Relaxed surfaces of LiAlSiTe4 (Pm)

Miller indices refer to the conventional cell with roughly a = 8.2 Å, b = 4.1 Å, c = 6.5 Å, beta = 88.5°. A slab's termination, or an adsorbate's site, needn't be the most stable one. Unless it was free, the lattice is the bulk crystal's, which may come from another functional.

A (001) slab (4 Al, 4 Li, 4 Si and 16 Te atoms), relaxed in r2SCAN with the first 10 atoms held:
28
Lattice="8.1856 0 0 0 8.2242 0 0 0 27.2977" pbc="T T F"
Te 0 1.975 11.984
Te 4.093 1.975 11.984
Te 0 5.825 12.137
Te 4.093 5.825 12.137
Li 0 8.024 13.649
Li 4.093 8.024 13.649
Te 2.046 3.604 15.327
Te 6.139 3.604 15.327
Te 2.046 7.815 15.451
Te 6.139 7.815 15.451
Li 0 1.818 8.259
Te 2.09 3.784 8.845
Te 6.095 3.784 8.845
Te 2.091 8.053 8.852
Te 6.094 8.053 8.852
Si 2.082 1.805 10.393
Si 6.104 1.805 10.393
Al 2.025 5.926 10.527
Al 6.16 5.926 10.527
Si 1.989 1.678 16.892
Si 6.196 1.678 16.892
Al 1.972 5.622 17.075
Al 6.214 5.622 17.075
Te 0 1.621 18.516
Te 4.093 1.782 18.462
Te 4.093 5.506 18.609
Te 0 5.737 18.716
Li 4.093 7.759 19.783

A (010) slab (8 Al, 8 Li, 8 Si and 32 Te atoms), relaxed in r2SCAN:
56
Lattice="6.5223 0 0 0.5377 16.4397 0 0 0 30.6312" pbc="T T F"
Te 4.675 2.819 7.109
Te 4.867 5.577 7.261
Li 0.927 2.353 7.43
Te 2.14 8.218 8.602
Te 2.332 12.532 8.605
Te 1.952 0.108 8.86
Si 4.223 14.397 8.882
Si 3.357 6.033 9.234
Al 3.434 2.219 9.436
Te 1.65 4.205 9.47
Al 3.341 10.399 9.499
Li 0.303 8.042 10.817
Li 0.641 16.323 10.999
Te 5.332 10.317 11.063
Te 4.914 6.005 11.243
Te 5.287 14.27 11.299
Te 5.097 2.137 11.391
Te 2.063 12.449 13.043
Te 1.956 8.266 13.087
Al 3.694 10.373 13.149
Si 3.7 14.346 13.248
Te 1.73 0.027 13.263
Si 3.354 6.139 13.294
Al 3.418 2.141 13.398
Te 1.751 4.234 13.431
Te 5.286 10.353 15.18
Te 4.951 6.026 15.275
Li 6.757 8.118 15.255
Te 5.22 14.246 15.356
Li 7.026 16.338 15.377
Te 5.017 2.133 15.451
Al 3.686 10.361 17.234
Te 2.02 12.454 17.2
Si 3.622 14.358 17.337
Si 3.431 6.126 17.383
Te 1.999 8.247 17.368
Te 1.687 0.046 17.544
Al 3.425 2.153 17.482
Te 1.794 4.229 17.588
Te 5.365 10.357 19.24
Te 5.018 6.05 19.332
Te 5.182 14.225 19.388
Te 5.063 2.097 19.568
Li 0.372 8.103 19.633
Li 0.571 16.262 19.814
Al 3.073 2.18 21.132
Al 3.702 10.439 21.195
Te 1.919 12.425 21.161
Si 3.626 14.253 21.397
Si 3.954 6.177 21.75
Te 2.22 8.328 21.771
Te 2.063 4.312 22.026
Te 2.409 16.438 22.029
Li 1.196 10.572 23.201
Te 5.136 13.797 23.37
Te 4.944 11.038 23.522

A (001) slab (2 Al, 2 Li, 2 Si and 8 Te atoms), relaxed in r2SCAN with the first 7 atoms held:
14
Lattice="4.0928 0 0 0 8.2242 0 0 0 25.7854" pbc="T T F"
Si 2.046 1.891 10.381
Al 2.046 5.842 10.539
Te 0 1.975 11.984
Te 0 5.825 12.137
Li 0 8.024 13.649
Te 2.046 3.604 15.327
Te 2.046 7.815 15.451
Li 0 1.722 8.303
Te 2.046 3.818 8.725
Te 2.046 8.058 8.831
Si 2.046 1.679 16.92
Al 2.046 5.618 17.102
Te 0 1.601 18.507
Te 0 5.706 18.678

A (102) slab (4 Al, 4 Li, 4 Si and 16 Te atoms), relaxed in r2SCAN with the first 11 atoms held:
28
Lattice="4.0928 0 0 0 17.4951 0 0 0 27.0869" pbc="T T F"
Al 2.046 8.92 11.046
Te 2.046 2.718 11.805
Si 2.046 5.194 12.371
Te 0 9.499 12.535
Li 0 12.103 13.119
Te 2.046 16.259 13.259
Te 0 5.87 13.828
Al 2.046 1.288 14.11
Te 2.046 12.581 14.869
Si 2.046 15.057 15.436
Te 0 1.867 15.599
Te 1.548 13.68 6.995
Te 2.196 10.009 8.623
Al 0.735 15.416 8.783
Te 2.808 17.036 8.941
Si 2.038 12.395 9.066
Te 2.028 6.387 10.205
Li 4.059 1.538 10.502
Te 0.103 13.35 10.509
Li 0.001 4.524 16.237
Te 2.061 8.54 16.3
Te 4.085 15.666 16.914
Al 2.072 10.97 17.145
Te 2.048 4.865 17.963
Li 2.101 13.703 18.122
Si 2.052 7.267 18.519
Te 0.028 11.719 18.654
Te 0.005 7.831 20.002

A (10-1) slab (3 Al, 3 Li, 3 Si and 12 Te atoms), relaxed in r2SCAN with the first 7 atoms held:
21
Lattice="4.0928 0 0 0 10.6623 0 0 0 28.1243" pbc="T T F"
Al 2.046 2.544 12.158
Te 2.046 5.257 12.224
Te 0 1.554 13.412
Si 2.046 6.022 14.645
Te 2.046 8.508 14.579
Li 0 2.369 15.953
Te 0 5.109 15.966
Te 2.046 9.617 7.17
Al 2.046 7.184 7.876
Te 0 5.613 8.046
Te 2.046 2.052 9.577
Si 2.046 10.232 9.615
Li 0 6.364 10.823
Te 0 9.193 10.865
Al 2.046 8.844 17.195
Te 2.046 0.985 17.297
Te 0 8.034 18.61
Li 0 10.639 18.865
Te 2.046 4.635 18.976
Si 2.046 2.339 19.596
Te 0 1.521 21.037
